Relaxed structures from a DFT study of vanadium on Mo's site beside an adatom of H in free-standing monolayer 2H-MoTe2

They can include metastable forms and reference structures, such as a clean host or a free molecule. Learned potentials proposed many of the starting structures, and made any amorphous part.

A slab (HMo35Te72V, net moment 2 μB), relaxed in r2SCAN+rVV10:
109
Lattice="21.2375 0 0 -10.6187 18.3922 0 0 0 20" pbc="T T F"
Te -1.772 5.14 8.123
Te 5.278 17.355 8.121
Te 3.538 2.026 8.192
Te 7.078 2.04 8.17
Te 10.612 2.044 8.156
Te 14.151 2.038 8.164
Te 17.692 2.048 8.183
Te 1.765 5.089 8.178
Te 5.302 5.097 8.183
Te 8.845 5.11 8.16
Te 12.385 5.11 8.158
Te 15.928 5.117 8.164
Te -3.54 8.179 8.159
Te 0.006 8.164 8.176
Te 3.543 8.169 8.159
Te 7.08 8.174 8.163
Te 10.616 8.177 8.162
Te 14.154 8.178 8.157
Te -5.303 11.236 8.16
Te -1.764 11.238 8.155
Te 1.775 11.236 8.158
Te 5.315 11.237 8.16
Te 12.39 11.241 8.173
Te 8.856 11.252 8.185
Te -7.074 14.294 8.189
Te -3.537 14.303 8.17
Te 0.003 14.299 8.156
Te 3.551 14.303 8.177
Te 7.093 14.317 8.179
Te 10.633 14.317 8.202
Te -8.818 17.349 8.208
Te -5.302 17.37 8.191
Te -1.765 17.364 8.158
Te 1.764 17.367 8.158
Te -0.025 1.993 8.308
Te 8.875 17.416 8.311
Mo 10.617 0 9.952
Mo 17.537 0 9.979
Mo 5.314 3.046 9.978
Mo 1.824 3.084 10
Mo 8.85 3.067 9.957
Mo 12.38 3.063 9.951
Mo 15.91 3.075 9.959
Mo -1.844 3.198 9.98
Mo -3.524 6.138 9.956
Mo -0.021 6.11 9.968
Mo 3.528 6.142 9.966
Mo 7.082 6.132 9.959
Mo 10.616 6.131 9.954
Mo 14.155 6.138 9.952
Mo -5.31 9.194 9.953
Mo -1.771 9.202 9.954
Mo 1.783 9.197 9.956
Mo 5.309 9.194 9.958
Mo 8.848 9.193 9.961
Mo 12.387 9.193 9.959
Mo -7.063 12.237 9.969
Mo 3.544 12.248 9.957
Mo -3.53 12.253 9.957
Mo 0.004 12.258 9.953
Mo 7.063 12.265 9.968
Mo 10.637 12.266 9.983
Mo -8.819 15.298 10.014
Mo -5.296 15.315 9.977
Mo -1.759 15.322 9.957
Mo 1.763 15.325 9.953
Mo 8.85 15.269 10.006
Mo 5.318 15.354 9.969
Mo -7.047 18.39 10.011
Mo -3.51 18.39 9.967
Mo 3.539 18.373 9.956
V -10.44 18.28 10.07
Te 10.618 2.043 11.749
Te 14.143 2.04 11.746
Te -0.036 2.101 11.728
Te 12.387 5.109 11.745
Te 15.923 5.122 11.746
Te -3.541 8.182 11.748
Te 0.004 8.177 11.742
Te 3.537 14.299 11.742
Te 1.759 17.367 11.748
Te 8.754 17.362 11.74
Te 3.562 2.05 11.803
Te 7.099 2.043 11.763
Te 17.669 2.062 11.762
Te 1.77 5.127 11.777
Te 5.31 5.113 11.752
Te 8.851 5.111 11.752
Te -1.785 5.167 11.812
Te 3.543 8.18 11.76
Te 7.078 8.173 11.755
Te 10.617 8.17 11.752
Te 14.158 8.173 11.751
Te -5.29 11.222 11.758
Te -1.76 11.237 11.753
Te 1.771 11.237 11.752
Te 5.304 11.231 11.76
Te 8.845 11.236 11.755
Te 12.399 11.221 11.766
Te -7.035 14.25 11.784
Te -3.517 14.291 11.757
Te 0.006 14.297 11.752
Te 7.058 14.29 11.783
Te 10.627 14.286 11.803
Te -5.245 17.361 11.778
Te -1.748 17.361 11.758
Te 5.247 17.354 11.815
H -10.369 18.098 11.794
Te -8.649 17.26 11.879

A slab (HMo35Te72V, net moment 2 μB), relaxed in r2SCAN+rVV10:
109
Lattice="21.2375 0 0 -10.6187 18.3922 0 0 0 20" pbc="T T F"
Te -1.762 5.152 7.525
Te 5.304 11.229 7.549
Te 7.059 14.291 7.537
Te 10.635 14.298 7.547
Te 5.232 17.34 7.479
Te -8.805 17.369 7.536
Te 3.566 2.04 7.558
Te 7.091 2.044 7.561
Te 10.618 2.043 7.556
Te 14.154 2.026 7.572
Te 0.015 2.062 7.605
Te 17.72 2.053 7.597
Te 1.783 5.114 7.565
Te 5.317 5.111 7.561
Te 8.855 5.112 7.558
Te 12.394 5.105 7.564
Te 15.933 5.103 7.565
Te -3.539 8.175 7.564
Te 0.007 8.177 7.562
Te 3.546 8.179 7.554
Te 7.084 8.175 7.556
Te 10.622 8.175 7.557
Te 14.16 8.173 7.559
Te -5.305 11.237 7.555
Te -1.769 11.239 7.558
Te 1.767 11.236 7.554
Te 12.395 11.234 7.558
Te 8.848 11.251 7.584
Te -7.079 14.303 7.578
Te -3.539 14.302 7.56
Te -0.005 14.298 7.553
Te 3.539 14.298 7.586
Te -5.289 17.371 7.559
Te -1.768 17.363 7.557
Te 1.747 17.366 7.561
Te 8.855 17.411 7.718
V 0.243 0.018 9.375
Mo 3.582 0.004 9.363
Mo 10.607 0.003 9.355
Mo 1.832 3.081 9.363
Mo 5.325 3.065 9.356
Mo 8.858 3.069 9.354
Mo 12.383 3.055 9.357
Mo 15.914 3.065 9.362
Mo -1.748 3.183 9.362
Mo -3.521 6.126 9.357
Mo -0.009 6.133 9.357
Mo 3.55 6.148 9.354
Mo 7.086 6.135 9.353
Mo 10.624 6.134 9.353
Mo 14.165 6.133 9.355
Mo -5.31 9.198 9.354
Mo -1.765 9.2 9.353
Mo 1.777 9.2 9.353
Mo 5.315 9.198 9.353
Mo 8.852 9.188 9.355
Mo 12.389 9.193 9.355
Mo 3.54 12.232 9.355
Mo 14.167 12.243 9.357
Mo -3.539 12.258 9.354
Mo 0.002 12.261 9.353
Mo 7.038 12.271 9.358
Mo 10.648 12.274 9.361
Mo 8.831 15.171 9.363
Mo -5.297 15.332 9.358
Mo -1.766 15.319 9.354
Mo 1.746 15.326 9.356
Mo 12.379 15.328 9.364
Mo 5.328 15.359 9.359
Mo -3.522 18.389 9.355
Mo 3.531 18.353 9.362
Mo 6.806 18.362 9.366
Te 8.854 17.409 10.835
Te 7.094 2.044 11.149
Te 14.147 2.029 11.148
Te 0.021 2.083 11.13
Te 17.713 2.066 11.131
Te 1.787 5.124 11.15
Te 5.318 5.114 11.146
Te 8.855 5.113 11.147
Te 12.392 5.107 11.145
Te 15.93 5.111 11.15
Te -3.539 8.178 11.145
Te 0.008 8.181 11.146
Te 7.083 8.174 11.15
Te 14.161 8.174 11.15
Te -1.768 11.239 11.148
Te 8.847 11.243 11.131
Te -7.073 14.298 11.142
Te 3.534 14.294 11.127
Te 3.573 2.044 11.164
Te 10.615 2.044 11.154
Te -1.763 5.16 11.192
Te 3.546 8.18 11.151
Te 10.622 8.173 11.151
Te -5.302 11.236 11.154
Te 1.765 11.235 11.153
Te 5.3 11.224 11.161
Te 12.399 11.229 11.156
Te -3.536 14.3 11.15
Te -0.006 14.296 11.156
Te 7.05 14.281 11.181
Te 10.64 14.289 11.178
Te 5.22 17.333 11.246
Te -8.786 17.363 11.202
Te -5.281 17.37 11.158
Te -1.768 17.362 11.153
Te 1.739 17.363 11.154
H 8.711 17.303 12.521

A slab (HMo35Te72V, charge +1, net moment 1 μB), relaxed in r2SCAN+rVV10:
109
Lattice="21.2375 0 0 -10.6187 18.3922 0 0 0 20" pbc="T T F"
Te 3.541 2.042 8.21
Te 7.083 2.044 8.188
Te 10.621 2.043 8.179
Te 14.165 2.043 8.19
Te 17.709 2.038 8.217
Te -1.767 5.11 8.184
Te 1.774 5.105 8.194
Te 5.311 5.103 8.196
Te 8.853 5.109 8.18
Te 12.393 5.107 8.183
Te 15.932 5.103 8.193
Te -3.538 8.17 8.184
Te 0.003 8.165 8.195
Te 3.545 8.173 8.179
Te 7.085 8.172 8.179
Te 10.621 8.171 8.18
Te 14.159 8.173 8.179
Te -5.309 11.237 8.183
Te -1.768 11.24 8.179
Te 1.774 11.237 8.18
Te 5.313 11.235 8.179
Te 8.855 11.24 8.195
Te 12.39 11.237 8.189
Te -7.085 14.307 8.204
Te -3.541 14.306 8.187
Te 0.001 14.303 8.178
Te 3.548 14.307 8.192
Te 7.087 14.304 8.198
Te 10.621 14.304 8.208
Te -5.313 17.374 8.201
Te -1.768 17.371 8.183
Te 1.775 17.371 8.184
Te 5.311 17.368 8.185
Te 0.003 2.013 8.295
Te -8.877 17.387 8.278
Te 8.878 17.384 8.291
Mo 3.567 0.012 10.023
Mo 7.089 0.002 9.986
Mo 10.623 0.002 9.977
Mo -1.796 3.118 10.021
Mo 1.813 3.098 10.022
Mo 5.32 3.056 9.996
Mo 8.855 3.067 9.979
Mo 12.387 3.061 9.979
Mo 15.928 3.063 9.996
Mo -3.532 6.129 9.987
Mo -0.002 6.117 9.994
Mo 3.54 6.143 9.986
Mo 7.086 6.133 9.979
Mo 10.623 6.128 9.976
Mo 14.161 6.135 9.979
Mo -1.771 9.201 9.978
Mo 1.779 9.196 9.978
Mo 5.315 9.193 9.977
Mo 8.852 9.189 9.979
Mo 12.39 9.19 9.979
Mo 15.928 9.191 9.978
Mo -7.074 12.25 9.987
Mo -3.537 12.258 9.978
Mo 0.003 12.259 9.975
Mo 3.545 12.255 9.978
Mo 7.07 12.253 9.986
Mo 10.63 12.258 9.997
Mo -5.302 15.324 9.993
Mo -1.765 15.326 9.978
Mo 1.766 15.325 9.978
Mo 5.316 15.335 9.993
Mo 8.85 15.278 10.022
Mo 12.386 15.298 10.023
Mo 3.545 18.389 9.986
Mo 7.025 18.388 10.021
V -10.605 18.382 10.088
H 0.007 -0.001 11.787
Te 7.099 2.044 11.785
Te 10.621 2.042 11.776
Te 14.149 2.043 11.782
Te 3.569 2.058 11.819
Te 17.682 2.053 11.81
Te 0.004 2.156 11.798
Te 1.787 5.146 11.806
Te 5.32 5.116 11.776
Te 8.855 5.11 11.775
Te 12.39 5.108 11.773
Te 15.924 5.116 11.78
Te -1.779 5.151 11.816
Te -3.54 8.181 11.776
Te 0.003 8.182 11.772
Te 3.547 8.184 11.78
Te 7.084 8.172 11.776
Te 10.621 8.168 11.776
Te 14.16 8.173 11.777
Te -5.3 11.23 11.777
Te -1.765 11.241 11.775
Te 1.772 11.239 11.773
Te 5.305 11.228 11.78
Te 8.847 11.226 11.777
Te 12.398 11.223 11.784
Te -7.056 14.276 11.797
Te -3.526 14.298 11.779
Te 0.001 14.3 11.775
Te 3.534 14.298 11.773
Te 7.057 14.273 11.801
Te 10.621 14.271 11.822
Te -8.753 17.316 11.814
Te 8.755 17.313 11.8
Te -5.271 17.364 11.799
Te -1.757 17.367 11.776
Te 1.765 17.367 11.774
Te 5.269 17.358 11.814

A slab (HMo35Te72V, charge +1, net moment 1 μB), relaxed in r2SCAN+rVV10:
109
Lattice="21.2375 0 0 -10.6187 18.3922 0 0 0 20" pbc="T T F"
Te 3.532 2.041 8.198
Te 7.08 2.041 8.176
Te 10.624 2.044 8.186
Te 14.16 2.038 8.214
Te -1.768 5.113 8.193
Te 1.771 5.12 8.162
Te 5.309 5.106 8.18
Te 8.848 5.106 8.183
Te 12.389 5.103 8.189
Te 15.931 5.102 8.21
Te -3.539 8.171 8.183
Te 0.003 8.169 8.189
Te 3.545 8.17 8.185
Te 7.082 8.172 8.176
Te 10.619 8.169 8.179
Te 14.158 8.17 8.181
Te -5.305 11.232 8.175
Te -1.765 11.237 8.179
Te 1.776 11.238 8.178
Te 5.317 11.238 8.191
Te 8.845 11.235 8.192
Te 12.389 11.236 8.188
Te -7.078 14.299 8.184
Te -3.538 14.301 8.183
Te 0.009 14.303 8.184
Te 3.548 14.301 8.204
Te 7.089 14.311 8.221
Te 10.613 14.295 8.194
Te -8.864 17.372 8.245
Te -5.295 17.36 8.154
Te -1.768 17.371 8.185
Te 1.775 17.37 8.201
Te -0.005 2.03 8.261
Te 17.697 2.031 8.269
Te 5.325 17.372 8.272
Te 8.866 17.389 8.279
Mo 10.615 0.004 9.984
Mo 14.134 0.004 10.023
Mo -1.784 3.114 10.026
Mo 1.793 3.132 9.996
Mo 5.317 3.062 9.977
Mo 8.848 3.057 9.977
Mo 12.384 3.065 9.996
Mo 15.908 3.071 10.026
Mo -3.529 6.143 9.994
Mo 0.016 6.119 9.987
Mo 3.53 6.118 9.978
Mo 7.075 6.133 9.975
Mo 10.618 6.129 9.978
Mo 14.152 6.135 9.987
Mo -5.308 9.194 9.978
Mo -1.772 9.195 9.978
Mo 1.776 9.199 9.976
Mo 5.319 9.188 9.979
Mo 8.849 9.185 9.979
Mo 12.388 9.189 9.977
Mo 3.538 12.248 9.987
Mo -7.063 12.253 9.978
Mo -3.54 12.253 9.974
Mo 0.006 12.256 9.977
Mo 7.081 12.254 9.999
Mo 10.616 12.252 9.988
Mo -5.308 15.34 9.976
Mo -1.764 15.321 9.976
Mo 1.768 15.322 9.993
Mo 5.306 15.3 10.026
Mo 8.872 15.297 10.028
Mo 12.389 15.278 9.994
Mo -7.011 18.37 9.984
Mo -3.554 18.389 9.974
V 10.616 18.38 10.026
Mo 7.079 18.39 10.119
Te 0.024 2.047 11.774
Te 3.55 2.041 11.772
Te 7.081 2.039 11.774
Te 10.607 2.045 11.784
Te 14.129 2.054 11.817
Te 17.695 2.177 11.836
Te 1.781 5.135 11.811
Te 5.312 5.107 11.771
Te 8.845 5.106 11.769
Te 12.379 5.117 11.783
Te 15.917 5.146 11.794
Te -1.755 5.157 11.81
Te -3.539 8.19 11.783
Te 0.006 8.181 11.769
Te 3.545 8.17 11.769
Te 7.082 8.167 11.778
Te 10.62 8.169 11.775
Te 14.156 8.181 11.777
Te -5.302 11.234 11.777
Te -1.768 11.239 11.772
Te 1.766 11.23 11.78
Te 5.308 11.222 11.783
Te 8.853 11.218 11.784
Te 12.399 11.228 11.772
Te -7.06 14.29 11.782
Te -3.538 14.299 11.766
Te -0.008 14.294 11.779
Te 3.515 14.268 11.799
Te 7.088 14.278 11.816
Te 10.646 14.26 11.812
Te 5.188 17.299 11.832
Te 9.014 17.315 11.83
Te -8.815 17.363 11.758
Te -5.283 17.357 11.801
Te -1.78 17.367 11.769
Te 1.728 17.36 11.799
H 7.122 18.332 11.846

A slab (HMo35Te72V, charge +1, net moment 1 μB), relaxed in r2SCAN+rVV10:
109
Lattice="21.2375 0 0 -10.6187 18.3922 0 0 0 20" pbc="T T F"
Te 0.016 2.035 7.541
Te 3.556 2.05 7.519
Te 7.088 2.046 7.521
Te 10.619 2.045 7.517
Te 14.163 2.04 7.546
Te 17.691 2.06 7.508
Te -1.769 5.106 7.53
Te 1.78 5.108 7.526
Te 5.316 5.111 7.522
Te 8.855 5.11 7.521
Te 12.39 5.108 7.521
Te 15.925 5.115 7.518
Te -3.537 8.172 7.523
Te 0.002 8.17 7.521
Te 3.542 8.175 7.52
Te 7.082 8.169 7.518
Te 10.621 8.171 7.518
Te 14.161 8.173 7.524
Te -5.307 11.239 7.52
Te -1.767 11.239 7.524
Te 1.77 11.236 7.518
Te 5.306 11.227 7.513
Te 8.85 11.239 7.546
Te 12.396 11.228 7.518
Te -7.084 14.306 7.536
Te -3.539 14.305 7.52
Te -0.001 14.304 7.516
Te 3.551 14.309 7.549
Te 7.068 14.28 7.493
Te 10.632 14.281 7.506
Te -8.85 17.386 7.533
Te -5.306 17.377 7.526
Te -1.766 17.369 7.522
Te 1.763 17.371 7.517
Te 5.286 17.366 7.489
Te 8.867 17.376 7.656
Mo 3.551 0.019 9.326
Mo 7.089 0.004 9.318
Mo 10.623 0.005 9.318
V 0.138 0.07 9.335
Mo 17.546 0.06 9.33
Mo 1.801 3.067 9.327
Mo 5.319 3.067 9.32
Mo 8.855 3.067 9.317
Mo 12.379 3.067 9.32
Mo 15.95 3.086 9.326
Mo 19.458 3.06 9.326
Mo 0.005 6.129 9.321
Mo 3.549 6.137 9.319
Mo 7.085 6.129 9.317
Mo 10.625 6.132 9.317
Mo 14.16 6.129 9.319
Mo 17.69 6.127 9.321
Mo -5.304 9.197 9.318
Mo -1.766 9.193 9.318
Mo 1.77 9.194 9.317
Mo 5.315 9.194 9.317
Mo 8.85 9.18 9.319
Mo 12.387 9.191 9.319
Mo 3.546 12.239 9.318
Mo 14.157 12.247 9.32
Mo -3.54 12.262 9.317
Mo 0.007 12.264 9.316
Mo 7.047 12.268 9.323
Mo 10.651 12.264 9.325
Mo 8.836 15.159 9.331
Mo -5.303 15.331 9.32
Mo -1.768 15.323 9.317
Mo 1.755 15.337 9.318
Mo 12.367 15.325 9.326
Mo 5.358 15.353 9.322
Mo 3.541 18.359 9.324
Te 8.867 17.376 10.826
Te 7.091 2.046 11.116
Te 10.617 2.044 11.119
Te 14.156 2.043 11.1
Te 0.02 2.055 11.119
Te 3.563 2.054 11.129
Te 17.686 2.073 11.145
Te -1.769 5.113 11.115
Te 1.783 5.117 11.118
Te 5.318 5.113 11.115
Te 8.855 5.11 11.113
Te 12.388 5.109 11.116
Te 15.923 5.123 11.125
Te -3.536 8.175 11.115
Te 0.003 8.174 11.116
Te 3.542 8.176 11.114
Te 7.081 8.168 11.117
Te 10.621 8.169 11.118
Te 14.162 8.174 11.113
Te -5.304 11.238 11.116
Te -1.766 11.24 11.11
Te 1.769 11.236 11.115
Te 5.301 11.222 11.124
Te 8.848 11.232 11.098
Te 12.401 11.222 11.124
Te -7.077 14.302 11.108
Te -3.536 14.304 11.116
Te -0.002 14.302 11.117
Te 3.546 14.305 11.089
Te 10.643 14.27 11.148
Te -8.83 17.38 11.127
Te -5.297 17.375 11.116
Te -1.765 17.368 11.112
Te 1.756 17.368 11.122
Te 7.054 14.268 11.155
Te 5.27 17.36 11.16
H 8.759 17.327 12.511

A slab (HMo35Te72V, charge +1, net moment 3 μB), relaxed in r2SCAN+rVV10:
109
Lattice="21.2375 0 0 -10.6187 18.3922 0 0 0 20" pbc="T T F"
Te -1.766 5.15 7.523
Te 3.547 8.178 7.55
Te 14.159 8.173 7.544
Te -1.764 11.239 7.549
Te 1.77 11.239 7.549
Te 7.056 14.293 7.517
Te 10.637 14.306 7.539
Te -8.786 17.361 7.542
Te -1.763 17.365 7.546
Te 5.236 17.353 7.484
Te 3.565 2.042 7.551
Te 7.091 2.045 7.561
Te 10.615 2.046 7.554
Te 14.147 2.032 7.562
Te 0.005 2.059 7.602
Te 17.705 2.067 7.574
Te 1.784 5.109 7.564
Te 5.319 5.113 7.561
Te 8.853 5.111 7.55
Te 12.388 5.108 7.558
Te 15.926 5.109 7.565
Te -3.54 8.178 7.559
Te 0.009 8.177 7.563
Te 7.083 8.174 7.55
Te 10.621 8.175 7.557
Te -5.304 11.237 7.556
Te 5.311 11.234 7.554
Te 8.848 11.249 7.57
Te 12.393 11.237 7.554
Te -7.061 14.295 7.551
Te -3.533 14.304 7.56
Te 0 14.301 7.553
Te 3.543 14.305 7.58
Te -5.279 17.372 7.556
Te 1.747 17.371 7.556
Te 8.854 17.414 7.72
V 0.258 0.022 9.378
Mo 3.594 0.009 9.362
Mo 10.604 0.003 9.353
Mo 17.435 0.004 9.362
Mo 1.827 3.072 9.362
Mo 5.319 3.065 9.356
Mo 8.856 3.075 9.352
Mo 12.384 3.059 9.353
Mo 15.908 3.062 9.357
Mo -1.78 3.173 9.359
Mo -3.522 6.131 9.353
Mo -0.009 6.125 9.354
Mo 3.55 6.148 9.353
Mo 7.093 6.137 9.352
Mo 10.616 6.13 9.351
Mo 14.155 6.143 9.351
Mo -1.768 9.204 9.351
Mo 1.785 9.203 9.351
Mo 5.317 9.193 9.351
Mo 8.845 9.197 9.351
Mo 12.4 9.195 9.35
Mo 15.918 9.192 9.35
Mo 3.54 12.242 9.352
Mo -7.076 12.259 9.351
Mo -3.529 12.256 9.351
Mo 0.002 12.259 9.351
Mo 7.062 12.289 9.355
Mo 10.636 12.279 9.354
Mo 8.815 15.162 9.355
Mo -8.826 15.298 9.357
Mo -5.307 15.328 9.354
Mo -1.761 15.329 9.352
Mo 1.756 15.334 9.353
Mo 5.343 15.36 9.355
Mo -3.51 18.385 9.354
Mo 3.529 18.363 9.358
Te 8.848 17.41 10.834
Te 7.094 2.045 11.147
Te 14.142 2.035 11.15
Te 0.01 2.081 11.13
Te 17.698 2.08 11.144
Te 1.786 5.119 11.149
Te 5.32 5.116 11.146
Te 12.387 5.11 11.145
Te 15.924 5.116 11.142
Te -3.541 8.181 11.144
Te 0.009 8.18 11.141
Te 10.622 8.175 11.143
Te -5.303 11.236 11.145
Te 5.308 11.231 11.15
Te 8.849 11.244 11.136
Te 12.396 11.233 11.149
Te -3.531 14.302 11.145
Te 3.54 14.302 11.126
Te 3.571 2.045 11.168
Te 10.614 2.047 11.152
Te 8.854 5.113 11.153
Te -1.768 5.158 11.188
Te 3.547 8.18 11.154
Te 7.083 8.174 11.152
Te 14.159 8.174 11.156
Te -1.764 11.239 11.152
Te 1.769 11.239 11.153
Te -7.058 14.289 11.157
Te 0 14.299 11.151
Te 7.051 14.286 11.191
Te 10.642 14.295 11.169
Te -8.768 17.349 11.192
Te 5.225 17.347 11.232
Te -5.27 17.369 11.157
Te -1.762 17.364 11.16
Te 1.741 17.369 11.153
H 8.705 17.289 12.516

A slab (HMo35Te72V, charge +1, net moment 3 μB), relaxed in r2SCAN+rVV10:
109
Lattice="21.2375 0 0 -10.6187 18.3922 0 0 0 20" pbc="T T F"
Te 10.615 2.047 8.15
Te -1.773 5.141 8.122
Te 14.155 8.179 8.15
Te 5.283 17.36 8.123
Te 3.538 2.024 8.194
Te 7.078 2.043 8.174
Te 14.15 2.042 8.16
Te 17.685 2.053 8.168
Te 1.768 5.092 8.17
Te 5.306 5.1 8.176
Te 8.847 5.11 8.158
Te 12.385 5.113 8.155
Te 15.928 5.121 8.159
Te -3.541 8.183 8.155
Te 0.009 8.166 8.172
Te 3.546 8.168 8.159
Te 7.082 8.175 8.159
Te 10.618 8.179 8.158
Te -5.301 11.238 8.154
Te -1.761 11.239 8.151
Te 1.776 11.239 8.154
Te 5.32 11.241 8.159
Te 12.39 11.244 8.173
Te 8.856 11.25 8.176
Te -7.067 14.294 8.179
Te -3.536 14.305 8.174
Te 0.007 14.302 8.151
Te 3.553 14.305 8.172
Te 7.095 14.319 8.171
Te 10.636 14.319 8.192
Te -8.803 17.347 8.212
Te -5.29 17.369 8.178
Te -1.762 17.367 8.155
Te 1.764 17.37 8.155
Te -0.025 1.995 8.305
Te 8.881 17.419 8.305
Mo 12.38 3.066 9.949
Mo 14.156 6.141 9.949
Mo 10.617 0.007 9.951
Mo 17.549 0.017 9.976
Mo 1.82 3.095 10
Mo 5.307 3.057 9.979
Mo 8.856 3.067 9.956
Mo 15.912 3.078 9.956
Mo 19.379 3.191 9.976
Mo -3.525 6.142 9.953
Mo -0.014 6.109 9.965
Mo 3.531 6.133 9.965
Mo 7.082 6.134 9.959
Mo 10.615 6.135 9.952
Mo -1.77 9.202 9.951
Mo 1.785 9.2 9.954
Mo 5.313 9.196 9.956
Mo 8.85 9.195 9.958
Mo 12.393 9.192 9.956
Mo 15.923 9.199 9.95
Mo -7.058 12.243 9.967
Mo -3.528 12.25 9.955
Mo 3.546 12.25 9.955
Mo 0.005 12.261 9.951
Mo 7.076 12.271 9.965
Mo 10.627 12.272 9.978
Mo -8.812 15.283 10.012
Mo -5.304 15.327 9.976
Mo -1.752 15.326 9.956
Mo 1.767 15.328 9.952
Mo 8.853 15.272 9.999
Mo 5.323 15.353 9.965
Mo -7.019 18.383 10.012
Mo -3.511 18.386 9.967
Mo 3.54 18.377 9.953
V -10.428 18.287 10.073
Te 14.143 2.044 11.744
Te -0.039 2.118 11.733
Te 12.387 5.112 11.744
Te 15.923 5.126 11.744
Te -3.542 8.186 11.746
Te 0.005 8.179 11.741
Te 3.54 14.302 11.742
Te 1.761 17.37 11.747
Te 8.774 17.373 11.731
Te 3.56 2.047 11.802
Te 7.099 2.046 11.76
Te 10.622 2.046 11.753
Te 17.662 2.066 11.769
Te 1.772 5.132 11.783
Te 5.313 5.117 11.758
Te 8.853 5.112 11.752
Te -1.787 5.167 11.807
Te 3.545 8.179 11.757
Te 7.081 8.176 11.755
Te 10.62 8.172 11.752
Te 14.159 8.174 11.752
Te -5.288 11.223 11.759
Te -1.757 11.237 11.753
Te 1.773 11.24 11.752
Te 5.31 11.236 11.757
Te 8.846 11.235 11.758
Te 12.397 11.225 11.759
Te -7.028 14.247 11.79
Te -3.515 14.293 11.752
Te 0.011 14.299 11.753
Te 7.064 14.296 11.782
Te 10.627 14.288 11.803
Te -5.23 17.359 11.792
Te -1.742 17.364 11.759
Te 5.254 17.36 11.807
H -10.259 18.23 11.798
Te -8.631 17.245 11.878

A slab (HMo35Te72V, charge +1, net moment 1 μB), relaxed in HSE06:
109
Lattice="21.0747 0 0 -10.5374 18.2512 0 0 0 20" pbc="T T F"
Te 3.513 2.029 8.203
Te 7.025 2.032 8.179
Te 10.534 2.032 8.166
Te 14.051 2.028 8.174
Te 17.57 2.024 8.204
Te -1.756 5.083 8.16
Te 1.758 5.073 8.186
Te 5.267 5.068 8.189
Te 8.781 5.072 8.169
Te 12.293 5.071 8.171
Te 15.807 5.07 8.175
Te -3.516 8.112 8.174
Te 0 8.108 8.183
Te 3.515 8.115 8.168
Te 7.026 8.112 8.171
Te 10.535 8.112 8.17
Te 14.045 8.113 8.166
Te -5.274 11.156 8.173
Te -1.761 11.158 8.167
Te 1.755 11.155 8.17
Te 5.268 11.151 8.169
Te 8.783 11.157 8.19
Te 12.29 11.152 8.181
Te -7.042 14.202 8.201
Te -3.525 14.203 8.182
Te -0.006 14.198 8.167
Te 3.517 14.198 8.183
Te 7.025 14.193 8.189
Te 10.537 14.194 8.205
Te -5.283 17.249 8.2
Te -1.76 17.241 8.172
Te 1.755 17.241 8.174
Te 5.259 17.232 8.161
Te 0.008 2.01 8.288
Te 8.802 17.238 8.287
Te -8.816 17.256 8.259
Mo 3.521 0.017 10.016
Mo 7.035 0.007 9.971
Mo 10.535 0.008 9.957
Mo 5.276 3.035 9.982
Mo 8.785 3.047 9.961
Mo 12.291 3.038 9.958
Mo 15.798 3.047 9.97
Mo -1.781 3.116 9.995
Mo 1.806 3.081 10.007
Mo -3.504 6.079 9.964
Mo -0.013 6.073 9.974
Mo 3.508 6.102 9.97
Mo 7.03 6.088 9.962
Mo 10.537 6.084 9.958
Mo 14.052 6.089 9.958
Mo -1.761 9.134 9.959
Mo 1.763 9.128 9.96
Mo 5.269 9.126 9.961
Mo 8.781 9.12 9.963
Mo 12.291 9.12 9.962
Mo 15.798 9.124 9.958
Mo -3.515 12.167 9.962
Mo -0.004 12.17 9.957
Mo 3.514 12.161 9.961
Mo 7.008 12.162 9.971
Mo 10.546 12.165 9.984
Mo 14.049 12.156 9.972
Mo 8.775 15.149 10.01
Mo -5.275 15.213 9.981
Mo -1.757 15.213 9.961
Mo 1.748 15.21 9.959
Mo 5.271 15.227 9.975
Mo 12.284 15.192 10.017
Mo 3.521 18.248 9.964
Mo 6.951 18.236 9.996
V -10.504 18.229 10.09
Te 10.537 2.031 11.75
Te 12.293 5.071 11.743
Te -3.518 8.119 11.745
Te -0.001 8.124 11.745
Te -1.757 11.158 11.75
Te 1.752 11.157 11.747
Te -0.003 14.195 11.749
Te 3.501 14.191 11.746
Te 1.747 17.239 11.744
Te 7.045 2.034 11.762
Te 14.038 2.03 11.752
Te 17.543 2.04 11.769
Te -0.001 2.139 11.771
Te 3.541 2.053 11.802
Te -1.77 5.119 11.795
Te 1.767 5.115 11.781
Te 5.276 5.083 11.752
Te 8.785 5.074 11.75
Te 15.799 5.079 11.752
Te 3.516 8.126 11.757
Te 7.025 8.112 11.752
Te 10.536 8.106 11.751
Te 14.047 8.11 11.751
Te -5.263 11.144 11.753
Te 5.258 11.144 11.758
Te 8.773 11.14 11.754
Te 12.299 11.133 11.763
Te -7.005 14.16 11.778
Te -3.506 14.192 11.754
Te 6.991 14.164 11.782
Te 10.532 14.158 11.805
Te -8.649 17.162 11.84
Te -5.229 17.239 11.777
Te -1.745 17.238 11.752
Te 5.22 17.227 11.794
Te 8.682 17.183 11.775
H -10.356 18.129 11.802
